Relaxed structures from a DFT study of these cases:
- tetrakis(dimethylamido)hafnium adsorbed on a full inhibitor layer of (dimethylamino)trimethylsilane (bound by SiMe3(NMe2) → SiC5H14N* + ½ H2; 2.0 per nm²) on bare Co(0001)
- the reaction Hf(NMe2)4 → C8H23HfN4* + H* (by C-H scission; Hf(NMe2)4 = tetrakis(dimethylamido)hafnium) at a full inhibitor layer of (dimethylamino)trimethylsilane (bound by SiMe3(NMe2) → SiC5H14N* + ½ H2; 2.0 per nm²) on bare Co(0001)
- the reaction [C5H14NSi]* + Hf(NMe2)4 → NMe2* + [C5H14NSi]Hf(NMe2)3* (Hf(NMe2)4 = tetrakis(dimethylamido)hafnium) at a full inhibitor layer of (dimethylamino)trimethylsilane (bound by SiMe3(NMe2) → SiC5H14N* + ½ H2; 2.0 per nm²) on bare Co(0001)
- the reaction Hf(NMe2)4 → Hf(NMe2)3* + NMe2* (Hf(NMe2)4 = tetrakis(dimethylamido)hafnium) at a full inhibitor layer of (dimethylamino)trimethylsilane (bound by SiMe3(NMe2) → SiC5H14N* + ½ H2; 2.0 per nm²) on bare Co(0001)
- tetrakis(dimethylamido)hafnium adsorbed on a full inhibitor layer of (dimethylamino)trimethylsilane (bound by SiMe3(NMe2) → SiC5H14N* + ½ H2; 2.0 per nm²), less one molecule per cell, on bare Co(0001)
- the reaction Hf(NMe2)4 → Hf(NMe2)3* + NMe2* (Hf(NMe2)4 = tetrakis(dimethylamido)hafnium) at a full inhibitor layer of (dimethylamino)trimethylsilane (bound by SiMe3(NMe2) → SiC5H14N* + ½ H2; 2.0 per nm²), less one molecule per cell, on bare Co(0001)
- the reaction Hf(NMe2)4 → C8H23HfN4* + H* (by C-H scission; Hf(NMe2)4 = tetrakis(dimethylamido)hafnium) at a full inhibitor layer of (dimethylamino)trimethylsilane (bound by SiMe3(NMe2) → SiC5H14N* + ½ H2; 2.0 per nm²), less one molecule per cell, on bare Co(0001)
- the reaction [C5H14NSi]* + Hf(NMe2)4 → NMe2* + [C5H14NSi]Hf(NMe2)3* (Hf(NMe2)4 = tetrakis(dimethylamido)hafnium) at a full inhibitor layer of (dimethylamino)trimethylsilane (bound by SiMe3(NMe2) → SiC5H14N* + ½ H2; 2.0 per nm²), less one molecule per cell, on bare Co(0001)

They can include metastable forms and reference structures, such as a clean host or a free molecule. Learned potentials proposed many of the starting structures, and made any amorphous part.

A slab (C23Co112H66HfN7Si3, net moment 200.5 μB), relaxed in r2SCAN+rVV10 with the first 56 atoms held:
212
Lattice="13.0347 0 0 -6.5174 11.2884 0 0 0 30" pbc="T T F"
Co 3.724 0.537 6
Co 10.242 0.537 6
Co -0.466 1.344 6
Co 6.052 1.344 6
Co 1.862 2.15 6
Co 8.38 2.15 6
Co 4.19 2.957 6
Co 10.707 2.957 6
Co 0 3.763 6
Co 6.517 3.763 6
Co 2.328 4.569 6
Co 8.845 4.569 6
Co -1.862 5.375 6
Co 4.655 5.375 6
Co 0.465 6.182 6
Co 6.983 6.182 6
Co -3.724 6.988 6
Co 2.793 6.988 6
Co -1.397 7.794 6
Co 5.121 7.794 6
Co 0.931 8.601 6
Co 7.448 8.601 6
Co -3.259 9.407 6
Co 3.259 9.407 6
Co -0.931 10.213 6
Co 5.586 10.213 6
Co -5.121 11.02 6
Co 1.397 11.02 6
Co 5.121 0.269 8.001
Co 11.638 0.269 8.001
Co 0.931 1.075 8.001
Co 7.448 1.075 8.001
Co 3.259 1.881 8.001
Co 9.776 1.881 8.001
Co -0.931 2.688 8.001
Co 5.586 2.688 8.001
Co 1.397 3.494 8.001
Co 7.914 3.494 8.001
Co 3.724 4.3 8.001
Co 10.242 4.3 8.001
Co -0.465 5.107 8.001
Co 6.052 5.107 8.001
Co 1.862 5.913 8.001
Co 8.38 5.913 8.001
Co -2.328 6.719 8.001
Co 4.19 6.719 8.001
Co 0 7.526 8.001
Co 6.517 7.526 8.001
Co -4.19 8.332 8.001
Co 2.328 8.332 8.001
Co -1.862 9.138 8.001
Co 4.655 9.138 8.001
Co 0.466 9.945 8.001
Co 6.983 9.945 8.001
Co -3.724 10.751 8.001
Co 2.793 10.751 8.001
Co 10.25 0.55 10.035
Co -0.452 1.349 10.026
Co 8.375 2.156 10.045
Co 6.525 3.768 10.045
Co 2.346 4.571 10.035
Co 6.991 6.185 10.037
Co -3.703 6.991 10.049
Co -1.394 7.799 10.045
Co 0.952 8.607 10.047
Co 7.461 8.603 10.04
Co 1.411 11.022 10.035
Co 3.745 0.546 10.115
Co 6.032 1.327 10.095
Co 1.881 2.155 10.053
Co 4.191 2.963 10.063
Co 10.711 2.974 10.06
Co 0 3.791 10.088
Co 8.864 4.571 10.058
Co -1.841 5.378 10.106
Co 4.662 5.401 10.064
Co 0.448 6.164 10.082
Co 2.797 6.994 10.068
Co 5.121 7.814 10.103
Co -3.252 9.432 10.06
Co 3.291 9.406 10.109
Co -0.931 10.247 10.089
Co 5.58 10.191 10.082
Co -5.104 11.024 10.051
Co 11.644 0.268 11.937
Co 0.918 1.08 11.944
Co 1.861 5.882 11.936
Co 8.365 5.914 11.943
Co 0.029 7.556 11.941
Co -4.17 8.348 11.945
Co -1.844 9.116 11.949
Co 2.783 10.801 11.947
Co 7.455 1.088 11.957
Co 3.268 1.899 12.04
Co 9.777 1.898 11.95
Co -0.919 2.663 11.953
Co 5.609 2.723 11.963
Co 1.419 3.49 11.954
Co 7.927 3.498 11.979
Co 3.743 4.318 11.966
Co 10.24 4.299 12.038
Co 6.053 5.116 11.971
Co -2.332 6.72 12.025
Co 4.195 6.742 12.045
Co 6.567 7.525 11.956
Co 2.343 8.328 12.029
Co 0.478 9.956 11.961
Co 7.001 9.952 11.959
Co -3.727 10.761 12.043
Co -0.435 5.094 12.233
Co 5.141 0.25 12.273
Co 4.691 9.159 12.251
C 3.58 0.674 13.78
C -2.002 5.449 13.756
C 3.613 8.087 13.766
H 3.175 1.644 14.129
H -2.663 4.615 14.06
H 3.966 7.108 14.144
H -0.289 7.354 14.136
H 2.552 8.187 14.083
H 2.742 10.483 14.106
H -3.668 11.194 14.097
H 5.406 2.469 14.189
H -2.478 6.364 14.151
H -0.735 1.83 14.273
N -0.645 5.279 14.313
H -2.574 8.551 14.294
N 4.421 9.198 14.306
N 4.908 0.416 14.368
H 7.533 7.787 14.455
H 1.934 3.649 14.606
H 6.281 6.566 14.648
H 0.585 9.465 14.736
H 10.743 2.503 14.768
C 3.602 10.329 14.776
H 4.195 11.242 14.782
C 5.565 1.63 14.881
C -0.114 6.538 14.853
H 6.64 1.464 14.958
H 8.083 3.308 15.033
H 0.964 6.454 15.01
C -1.248 2.388 15.068
C 6.755 7.422 15.134
H -6.092 10.768 15.098
C -2.713 9.025 15.272
H -3.752 9.358 15.321
Si -0.36 3.959 15.491
C 1.472 3.688 15.6
H 5.681 4.63 15.6
Si 5.579 8.771 15.609
Si -1.525 10.412 15.609
C 0.241 9.844 15.703
H 9.479 4.047 15.836
H 7.942 4.904 15.773
H 4.235 5.622 15.846
H -0.608 6.814 15.794
H 3.193 10.144 15.779
H 5.166 1.931 15.858
C 8.392 3.912 15.903
H 11.809 1.768 15.97
H 4.138 3.868 15.984
H -2.576 8.263 16.048
C 6.554 10.308 16.015
H 0.895 10.67 15.992
H 1.685 2.743 16.111
H 7.244 7.069 16.051
H 1.954 4.489 16.161
C 4.776 4.732 16.205
H 0.356 9.055 16.452
H 8.433 1.334 16.554
H -5.629 10.04 16.648
H 5.966 11.054 16.552
H 3.477 8.014 16.697
C 4.493 8.225 17.045
H -1.995 4.929 17.115
H 3.55 0.42 17.179
N 8.013 3.313 17.167
C -0.975 4.541 17.167
C -2.03 11.149 17.259
C 8.658 2.038 17.372
H 9.755 2.136 17.403
H 4.876 7.304 17.494
N 5.083 4.829 17.618
H -0.338 5.316 17.602
H 5.249 0.526 17.67
H 4.42 8.984 17.828
H -0.986 3.698 17.864
H -2.189 10.345 17.984
H 3.217 5.698 18.12
H -4.682 8.173 18.133
H 8.333 1.586 18.312
H 3.275 3.938 18.289
Hf 6.932 4.5 18.422
C 3.868 4.858 18.412
H -2.962 6.466 18.59
H 6.664 7.83 18.555
N 7.974 6.215 18.832
C 7.698 7.63 18.836
H 5.392 2.263 19.117
H 9.574 4.89 19.214
C 9.343 5.962 19.244
H 4.099 4.968 19.475
H 7.868 8.071 19.83
C 5.832 2.362 20.117
N 6.727 3.502 20.169
H 6.348 1.417 20.344
H -3.506 6.312 20.271
H 4.998 2.464 20.828
C 7.281 3.71 21.486
H 7.93 4.588 21.492
H 7.874 2.846 21.819
H 6.491 3.869 22.236

A slab (C23Co112H66HfN7Si3, net moment 200.5 μB), relaxed in r2SCAN+rVV10 with the first 56 atoms held:
212
Lattice="13.0347 0 0 -6.5174 11.2884 0 0 0 30" pbc="T T F"
Co 3.724 0.537 6
Co 10.242 0.537 6
Co -0.466 1.344 6
Co 6.052 1.344 6
Co 1.862 2.15 6
Co 8.38 2.15 6
Co 4.19 2.957 6
Co 10.707 2.957 6
Co 0 3.763 6
Co 6.517 3.763 6
Co 2.328 4.569 6
Co 8.845 4.569 6
Co -1.862 5.375 6
Co 4.655 5.375 6
Co 0.465 6.182 6
Co 6.983 6.182 6
Co -3.724 6.988 6
Co 2.793 6.988 6
Co -1.397 7.794 6
Co 5.121 7.794 6
Co 0.931 8.601 6
Co 7.448 8.601 6
Co -3.259 9.407 6
Co 3.259 9.407 6
Co -0.931 10.213 6
Co 5.586 10.213 6
Co -5.121 11.02 6
Co 1.397 11.02 6
Co 5.121 0.269 8.001
Co 11.638 0.269 8.001
Co 0.931 1.075 8.001
Co 7.448 1.075 8.001
Co 3.259 1.881 8.001
Co 9.776 1.881 8.001
Co -0.931 2.688 8.001
Co 5.586 2.688 8.001
Co 1.397 3.494 8.001
Co 7.914 3.494 8.001
Co 3.724 4.3 8.001
Co 10.242 4.3 8.001
Co -0.465 5.107 8.001
Co 6.052 5.107 8.001
Co 1.862 5.913 8.001
Co 8.38 5.913 8.001
Co -2.328 6.719 8.001
Co 4.19 6.719 8.001
Co 0 7.526 8.001
Co 6.517 7.526 8.001
Co -4.19 8.332 8.001
Co 2.328 8.332 8.001
Co -1.862 9.138 8.001
Co 4.655 9.138 8.001
Co 0.466 9.945 8.001
Co 6.983 9.945 8.001
Co -3.724 10.751 8.001
Co 2.793 10.751 8.001
Co 10.249 0.549 10.035
Co -0.453 1.349 10.026
Co 8.375 2.156 10.045
Co 6.524 3.767 10.045
Co 2.345 4.571 10.037
Co 6.991 6.186 10.036
Co -3.703 6.991 10.049
Co -1.394 7.8 10.045
Co 0.952 8.607 10.047
Co 7.46 8.602 10.042
Co 1.411 11.022 10.036
Co 3.744 0.546 10.116
Co 6.031 1.327 10.095
Co 1.88 2.154 10.055
Co 4.19 2.962 10.064
Co 10.711 2.973 10.059
Co 0.001 3.791 10.091
Co 8.864 4.57 10.057
Co -1.84 5.377 10.105
Co 4.661 5.4 10.062
Co 0.448 6.163 10.082
Co 2.796 6.995 10.068
Co 5.12 7.813 10.102
Co -3.253 9.432 10.06
Co 3.29 9.406 10.111
Co -0.931 10.247 10.089
Co 5.579 10.19 10.083
Co -5.105 11.023 10.051
Co 11.642 0.266 11.938
Co 0.917 1.08 11.944
Co 9.776 1.897 11.95
Co 1.86 5.882 11.937
Co 8.364 5.916 11.941
Co 0.029 7.556 11.94
Co -4.172 8.347 11.944
Co -1.846 9.118 11.947
Co 2.782 10.801 11.949
Co 7.455 1.087 11.957
Co 3.266 1.9 12.042
Co -0.92 2.663 11.953
Co 5.609 2.723 11.963
Co 1.42 3.49 11.959
Co 7.927 3.498 11.977
Co 3.742 4.318 11.967
Co 10.238 4.298 12.034
Co 6.052 5.116 11.968
Co -2.329 6.72 12.023
Co 4.193 6.74 12.041
Co 6.565 7.525 11.958
Co 2.341 8.328 12.031
Co 0.477 9.955 11.963
Co 6.999 9.951 11.962
Co -3.728 10.763 12.042
Co -0.436 5.095 12.243
Co 5.14 0.251 12.272
Co 4.69 9.156 12.258
C 3.584 0.681 13.787
C -1.999 5.456 13.753
C 3.612 8.076 13.768
H -2.665 4.617 14.034
H 3.188 1.655 14.136
H 3.958 7.094 14.142
H 2.552 8.181 14.085
H 2.759 10.484 14.119
H -3.665 11.208 14.114
H -0.735 1.829 14.233
H 5.417 2.468 14.197
H -2.481 6.366 14.152
H -0.261 7.338 14.154
H -2.48 8.561 14.216
N -0.656 5.269 14.332
N 4.425 9.181 14.313
N 4.917 0.417 14.362
H 7.558 7.681 14.516
H 6.22 6.542 14.595
H 1.905 3.691 14.663
H 10.73 2.455 14.752
H 0.625 9.53 14.772
C 3.611 10.309 14.796
H 4.211 11.217 14.822
H 6.663 1.449 14.927
C 5.587 1.622 14.877
C -0.098 6.518 14.869
C -1.257 2.359 15.041
H 8.004 3.296 14.951
H 0.978 6.413 15.023
C 6.719 7.35 15.136
H -6.058 10.721 15.077
C -2.657 8.997 15.206
H -3.71 9.282 15.247
Si -0.407 3.939 15.507
C 1.424 3.685 15.649
H 9.418 4.107 15.64
H 5.588 4.595 15.569
Si 5.591 8.741 15.605
Si -1.524 10.411 15.599
H 7.85 4.9 15.67
C 0.249 9.875 15.741
C 8.346 3.928 15.787
H -0.582 6.803 15.812
H 3.192 10.107 15.791
H 11.824 1.72 15.93
H 5.212 1.914 15.865
H 4.163 5.586 15.908
H 4.052 3.827 15.959
H -2.495 8.216 15.955
C 6.599 10.262 15.998
H 1.636 2.722 16.124
H 7.115 6.94 16.074
H 0.885 10.697 16.076
C 4.705 4.673 16.208
H 1.89 4.463 16.255
H 8.45 1.37 16.434
H 0.353 9.06 16.465
H -5.577 9.979 16.614
H 6.03 11.011 16.551
H 3.533 7.914 16.722
H 3.478 0.407 17.102
N 8.081 3.344 17.086
C 4.529 8.212 17.064
C -1.073 4.442 17.19
H -2.161 4.531 17.213
C -2.111 11.13 17.23
C 8.713 2.057 17.254
H 9.81 2.137 17.257
H -3.533 6.271 17.306
H -4.223 7.883 17.544
N 5.059 4.69 17.611
H -0.647 5.372 17.57
H 4.972 7.346 17.563
H 5.142 0.501 17.692
H 4.399 9.005 17.804
H -0.805 3.654 17.902
H -2.318 10.319 17.934
C -3.994 6.929 18.047
H 8.407 1.598 18.197
H 3.289 5.673 18.235
H 3.222 3.905 18.319
Hf 6.974 4.502 18.321
C 3.887 4.773 18.454
N 7.85 6.329 18.598
H -3.241 7.145 18.821
H 6.864 8.18 18.93
H 5.656 2.172 19.191
H 4.169 4.81 19.51
C 7.14 7.255 19.458
H 6.213 6.808 19.838
N 6.826 3.637 20.145
C 6.043 2.418 20.188
H 7.744 7.544 20.332
H 6.635 1.558 20.535
H 5.173 2.512 20.855
C 7.312 4.031 21.447
H 7.893 4.952 21.374
H 7.959 3.258 21.888
H 6.486 4.202 22.154

A slab (C23Co112H66HfN7Si3, net moment 200 μB), relaxed in r2SCAN+rVV10 with the first 56 atoms held:
212
Lattice="13.0347 0 0 -6.5174 11.2884 0 0 0 30" pbc="T T F"
Co 3.724 0.537 6
Co 10.242 0.537 6
Co -0.466 1.344 6
Co 6.052 1.344 6
Co 1.862 2.15 6
Co 8.38 2.15 6
Co 4.19 2.957 6
Co 10.707 2.957 6
Co 0 3.763 6
Co 6.517 3.763 6
Co 2.328 4.569 6
Co 8.845 4.569 6
Co -1.862 5.375 6
Co 4.655 5.375 6
Co 0.465 6.182 6
Co 6.983 6.182 6
Co -3.724 6.988 6
Co 2.793 6.988 6
Co -1.397 7.794 6
Co 5.121 7.794 6
Co 0.931 8.601 6
Co 7.448 8.601 6
Co -3.259 9.407 6
Co 3.259 9.407 6
Co -0.931 10.213 6
Co 5.586 10.213 6
Co -5.121 11.02 6
Co 1.397 11.02 6
Co 5.121 0.269 8.001
Co 11.638 0.269 8.001
Co 0.931 1.075 8.001
Co 7.448 1.075 8.001
Co 3.259 1.881 8.001
Co 9.776 1.881 8.001
Co -0.931 2.688 8.001
Co 5.586 2.688 8.001
Co 1.397 3.494 8.001
Co 7.914 3.494 8.001
Co 3.724 4.3 8.001
Co 10.242 4.3 8.001
Co -0.465 5.107 8.001
Co 6.052 5.107 8.001
Co 1.862 5.913 8.001
Co 8.38 5.913 8.001
Co -2.328 6.719 8.001
Co 4.19 6.719 8.001
Co 0 7.526 8.001
Co 6.517 7.526 8.001
Co -4.19 8.332 8.001
Co 2.328 8.332 8.001
Co -1.862 9.138 8.001
Co 4.655 9.138 8.001
Co 0.466 9.945 8.001
Co 6.983 9.945 8.001
Co -3.724 10.751 8.001
Co 2.793 10.751 8.001
Co 10.246 0.548 10.038
Co -0.46 1.349 10.035
Co 1.872 2.151 10.046
Co 10.709 2.961 10.049
Co 2.333 4.573 10.032
Co 4.663 5.396 10.048
Co 6.999 6.186 10.045
Co -3.707 6.987 10.046
Co -1.388 7.809 10.035
Co 7.46 8.605 10.039
Co 1.411 11.022 10.032
Co 3.745 0.542 10.113
Co 6.029 1.323 10.089
Co 8.372 2.169 10.074
Co 4.185 2.961 10.052
Co 0.003 3.786 10.071
Co 6.541 3.76 10.06
Co 8.853 4.567 10.064
Co -1.829 5.37 10.1
Co 0.454 6.178 10.068
Co 2.794 6.992 10.066
Co 5.123 7.812 10.099
Co 0.949 8.606 10.059
Co -3.252 9.43 10.062
Co 3.287 9.399 10.109
Co -0.93 10.248 10.096
Co 5.574 10.191 10.087
Co -5.11 11.023 10.052
Co 0.895 1.086 11.949
Co 5.594 2.724 11.944
Co 1.388 3.5 11.947
Co 6.039 5.124 11.944
Co 1.825 5.882 11.937
Co 6.573 7.517 11.948
Co -4.173 8.348 11.948
Co 2.781 10.782 11.944
Co 11.646 0.264 11.957
Co 7.445 1.084 11.952
Co 3.235 1.9 12.024
Co 9.791 1.871 11.963
Co -0.926 2.691 11.958
Co 3.723 4.314 11.95
Co 10.259 4.299 11.997
Co 8.401 5.931 11.99
Co -2.307 6.736 11.965
Co 4.188 6.735 12.027
Co 0.02 7.53 11.971
Co 2.336 8.317 12.039
Co -1.842 9.125 11.96
Co 6.994 9.947 11.963
Co 0.477 9.951 11.969
Co -3.741 10.762 12.036
Co 7.94 3.511 12.11
Co -0.485 5.096 12.235
Co 5.134 0.267 12.282
Co 4.692 9.137 12.253
H 8.882 4.618 13.046
C 3.443 0.657 13.748
C 3.603 7.999 13.77
H 2.984 1.602 14.103
H 7.249 3.11 14.109
H 3.948 6.996 14.087
H 2.563 8.104 14.135
H 2.877 10.445 14.127
H -3.783 11.15 14.053
H 5.211 2.522 14.215
C -1.012 5.015 14.26
H 0.469 7.235 14.278
H 7.329 7.225 14.345
N 4.454 9.059 14.346
N 4.766 0.465 14.377
H 10.01 2.009 14.352
H -1.347 3.993 14.448
H 3.047 4.104 14.413
H -1.865 5.688 14.417
H -2.164 8.343 14.367
H 0.384 2.25 14.707
C 7.882 3.729 14.746
H 8.506 1.2 14.805
C 3.684 10.206 14.835
H 7.567 4.747 14.939
H 5.947 6.244 14.852
H -3.636 9.171 14.857
H 0.614 9.695 14.895
H -5.933 10.456 14.893
H 4.339 11.074 14.904
C 5.253 1.718 14.963
N 0.056 5.363 15.144
C 9.284 1.873 15.183
C 6.602 7.068 15.152
C -2.612 8.948 15.164
H 6.282 1.601 15.302
C 0.297 6.774 15.275
C 2.882 4.456 15.438
H 3.166 5.512 15.466
N 8.76 3.16 15.584
Si 5.647 8.594 15.593
Si -1.623 10.456 15.599
H -0.556 7.293 15.724
H 4.627 2.029 15.808
C 0.458 2.53 15.765
H 3.21 10.005 15.807
C 0.187 10.082 15.826
H 1.181 6.972 15.888
C 6.76 10.064 15.859
H 9.81 1.399 16.014
Si 1.107 4.263 15.986
H 7.156 6.755 16.046
H 3.557 3.918 16.108
H -2.669 8.334 16.068
H 0.75 10.976 16.109
H -0.537 2.418 16.212
H 1.123 1.81 16.252
H -5.395 9.776 16.442
H 6.261 10.877 16.391
H -2.405 6.41 16.539
H 0.335 9.337 16.612
H 6.043 4.456 16.92
H 3.182 0.257 17.049
H -1.985 4.787 17.036
H 3.957 7.399 16.977
C 4.703 8.178 17.165
C -2.339 11.119 17.207
C -2.418 5.732 17.398
H 4.192 9.033 17.613
H 4.804 0.6 17.664
H 5 3.251 17.684
Hf 8.784 3.608 17.661
H 8.623 7.53 17.705
C 1.138 4.702 17.815
C 5.794 3.987 17.879
N 9.274 5.533 17.917
H 5.399 7.784 17.912
H -2.444 10.304 17.929
H 1.514 5.716 17.978
H 10.521 0.409 18.096
H 8.799 0.825 18.096
H -1.733 6.123 18.165
H 1.812 4.019 18.343
H 0.157 4.63 18.285
N 6.954 3.357 18.481
H 5.365 4.764 18.529
C 8.683 6.73 18.458
C 9.751 1 18.618
N 10.078 2.413 18.652
H 7.672 6.522 18.815
H -0.869 2.201 18.928
H -3.766 7.123 19.302
C 11.29 2.675 19.395
H 5.863 1.865 19.509
H -1.557 3.748 19.451
H 9.641 0.585 19.63
C 6.608 2.652 19.698
H 7.492 2.186 20.138
H 11.218 2.292 20.422
H 6.177 3.332 20.446

A slab (C23Co112H66HfN7Si3, net moment 201.2 μB), relaxed in r2SCAN+rVV10 with the first 56 atoms held:
212
Lattice="13.0347 0 0 -6.5174 11.2884 0 0 0 30" pbc="T T F"
Co 3.724 0.537 6
Co 10.242 0.537 6
Co -0.466 1.344 6
Co 6.052 1.344 6
Co 1.862 2.15 6
Co 8.38 2.15 6
Co 4.19 2.957 6
Co 10.707 2.957 6
Co 0 3.763 6
Co 6.517 3.763 6
Co 2.328 4.569 6
Co 8.845 4.569 6
Co -1.862 5.375 6
Co 4.655 5.375 6
Co 0.465 6.182 6
Co 6.983 6.182 6
Co -3.724 6.988 6
Co 2.793 6.988 6
Co -1.397 7.794 6
Co 5.121 7.794 6
Co 0.931 8.601 6
Co 7.448 8.601 6
Co -3.259 9.407 6
Co 3.259 9.407 6
Co -0.931 10.213 6
Co 5.586 10.213 6
Co -5.121 11.02 6
Co 1.397 11.02 6
Co 5.121 0.269 8.001
Co 11.638 0.269 8.001
Co 0.931 1.075 8.001
Co 7.448 1.075 8.001
Co 3.259 1.881 8.001
Co 9.776 1.881 8.001
Co -0.931 2.688 8.001
Co 5.586 2.688 8.001
Co 1.397 3.494 8.001
Co 7.914 3.494 8.001
Co 3.724 4.3 8.001
Co 10.242 4.3 8.001
Co -0.465 5.107 8.001
Co 6.052 5.107 8.001
Co 1.862 5.913 8.001
Co 8.38 5.913 8.001
Co -2.328 6.719 8.001
Co 4.19 6.719 8.001
Co 0 7.526 8.001
Co 6.517 7.526 8.001
Co -4.19 8.332 8.001
Co 2.328 8.332 8.001
Co -1.862 9.138 8.001
Co 4.655 9.138 8.001
Co 0.466 9.945 8.001
Co 6.983 9.945 8.001
Co -3.724 10.751 8.001
Co 2.793 10.751 8.001
Co 10.241 0.55 10.029
Co -0.464 1.359 10.043
Co 1.877 2.15 10.036
Co 4.191 2.966 10.045
Co 2.341 4.575 10.033
Co 4.662 5.404 10.042
Co 7.012 6.186 10.047
Co -3.715 6.981 10.047
Co -1.391 7.801 10.033
Co 0.953 8.607 10.048
Co 7.461 8.61 10.042
Co -5.109 11.025 10.039
Co 1.409 11.025 10.029
Co 3.745 0.535 10.095
Co 6.027 1.321 10.077
Co 8.368 2.179 10.068
Co 10.72 2.963 10.065
Co 0.005 3.779 10.096
Co 6.545 3.764 10.063
Co 8.858 4.56 10.108
Co -1.836 5.377 10.106
Co 0.455 6.164 10.077
Co 2.796 6.997 10.07
Co 5.126 7.815 10.093
Co -3.257 9.421 10.058
Co 3.286 9.401 10.113
Co -0.932 10.242 10.083
Co 5.573 10.195 10.076
Co 11.644 0.283 11.941
Co 0.905 1.082 11.93
Co 7.429 1.084 11.944
Co 9.757 1.87 11.944
Co 5.591 2.724 11.932
Co 1.459 3.482 11.94
Co 6.022 5.141 11.926
Co 1.86 5.892 11.946
Co 0.014 7.539 11.937
Co 6.545 7.532 11.947
Co -1.838 9.133 11.943
Co 6.988 9.955 11.948
Co 2.771 10.796 11.938
Co 3.263 1.883 11.998
Co -0.915 2.7 12.034
Co 3.739 4.322 11.954
Co 10.276 4.294 12.025
Co -2.335 6.758 11.987
Co 4.194 6.757 12.038
Co 2.328 8.321 12.044
Co -4.191 8.353 11.979
Co 0.472 9.947 11.961
Co -3.737 10.746 12.02
Co 8.372 5.901 12.058
Co 7.941 3.506 12.204
Co -0.421 5.105 12.213
Co 5.132 0.248 12.271
Co 4.675 9.171 12.258
H -3.753 7.02 13.005
C 3.5 0.611 13.724
C -1.426 4.035 13.74
C 3.613 8.109 13.789
H 7.091 3.568 13.926
H -1.072 3.017 14.024
H -1.634 6.878 14.035
H 2.632 10.462 14.042
H -3.742 11.113 14.018
H 3.057 1.561 14.064
H 10.57 4.11 14.107
H 2.544 8.178 14.089
H 9.938 2.119 14.211
H 5.205 2.461 14.185
C 8.06 4.118 14.152
H 3.996 7.158 14.194
H -2.886 8.715 14.281
N 4.364 9.265 14.312
N 4.806 0.402 14.377
H 2.119 3.316 14.395
N -0.61 5.056 14.416
H 7.804 5.169 14.365
H 7.541 8.002 14.514
H 6.245 6.826 14.624
H 10.571 0.018 14.695
C 3.494 10.374 14.726
H 0.363 9.226 14.805
H 8.447 1.487 14.865
C 5.344 1.656 14.919
H 0.854 2.17 14.873
H 5.492 4.82 14.947
C -1.416 6.191 14.869
H -6.131 10.939 14.918
H 6.413 1.55 15.11
C 9.253 2.206 15.08
C 1.444 3.025 15.211
C 6.744 7.634 15.166
N 8.778 3.554 15.25
H -2.371 5.86 15.296
H 2.186 6.152 15.331
C -2.894 9.09 15.309
H -3.902 9.457 15.515
H -0.866 6.778 15.608
Si 5.567 8.989 15.611
Si -1.641 10.413 15.633
H 4.104 4.085 15.74
Si 0.436 4.484 15.736
C 0.107 9.785 15.712
H 3.08 10.214 15.731
H 4.837 1.961 15.841
H 0.811 10.616 15.799
C 4.965 4.748 15.902
C 6.474 10.6 15.868
H 9.788 1.878 15.976
H -2.713 8.247 15.979
H 2.058 2.7 16.059
H 4.56 5.743 16.14
H 7.205 7.215 16.069
C 1.588 5.872 16.203
H 12.349 0.106 16.255
H 1.083 6.767 16.571
H 0.252 9.137 16.581
H -5.744 10.46 16.583
H -1.61 3.566 16.82
H 3.74 7.871 16.88
Hf 7.871 4.242 16.993
N 5.824 4.257 16.96
H 2.275 5.534 16.983
C 4.578 8.524 17.14
H 3.421 0.392 17.195
H 7.255 1.427 17.216
C -0.655 3.969 17.176
C -2.136 11.163 17.283
H -2.508 6.069 17.405
H 5.104 0.576 17.702
H 4.17 9.398 17.653
H -0.163 3.184 17.758
H -0.874 4.791 17.86
H 5.205 7.986 17.855
H 8.695 0.757 17.996
H 4.276 3.212 17.953
N 8.51 5.927 17.968
H -3.229 7.59 17.955
H -2.272 10.354 18.008
C 7.868 1.475 18.122
C -3.209 6.502 18.116
C 5.049 3.973 18.152
N 8.348 2.821 18.35
H 4.525 4.869 18.524
H 7.515 7.691 18.586
H 6.567 6.204 18.752
C 7.574 6.619 18.837
H 7.246 1.117 18.958
H 5.688 3.599 18.956
H -2.809 6.34 19.131
H 10.019 2.266 19.518
C 9.134 2.919 19.559
H 9.477 3.944 19.706
H 7.882 6.553 19.891
H 8.553 2.621 20.445
